Relaxed surfaces of WB (Cmcm)

Miller indices refer to the conventional cell with roughly a = 3.2 Å, b = 8.5 Å, c = 3.1 Å. A slab's termination, or an adsorbate's site, needn't be the most stable one. Unless it was free, the lattice is the bulk crystal's, which may come from another functional.

A (010) slab with W2 beyond the crystal's formula (B10W12), relaxed in r2SCAN:
22
Lattice="4.4247 0 0 0.0933 4.4237 0 0 0 26.3791" pbc="T T F"
B 2.8 1.659 7.602
B 0.635 3.871 7.611
W 0.588 1.659 8.095
W 2.847 3.871 8.067
W 2.8 1.659 9.885
W 0.635 3.871 9.891
B 0.588 1.659 10.523
B 1.678 0.541 11.605
B 3.922 2.777 11.605
W 3.876 0.551 12.315
W 1.725 2.767 12.315
W 1.664 0.551 14.064
W 3.937 2.767 14.064
B 3.891 0.541 14.774
B 1.71 2.777 14.774
B 2.8 1.659 15.856
W 0.588 1.659 16.495
W 2.847 3.871 16.488
W 2.8 1.659 18.285
W 0.635 3.871 18.312
B 0.588 1.659 18.778
B 2.847 3.871 18.768

A (010) slab with B2 beyond the crystal's formula (B12W10), relaxed in r2SCAN:
22
Lattice="3.0955 0 0 0 6.3231 0 0 0 25.6363" pbc="T T F"
W 0.774 0 7.549
B 2.322 1.557 8.127
B 2.322 4.766 8.127
B 0.774 1.68 8.956
B 0.774 4.643 8.956
W 2.322 3.162 9.737
W 2.322 0 9.887
W 0.774 1.575 11.594
W 0.774 4.748 11.594
B 2.322 0 12.327
B 2.322 3.162 12.259
B 0.774 3.162 13.309
B 0.774 0 13.377
W 2.322 1.587 14.042
W 2.322 4.736 14.042
W 0.774 3.162 15.749
W 0.774 0 15.9
B 2.322 1.481 16.68
B 2.322 4.842 16.68
B 0.774 1.605 17.509
B 0.774 4.718 17.509
W 2.322 3.162 18.088
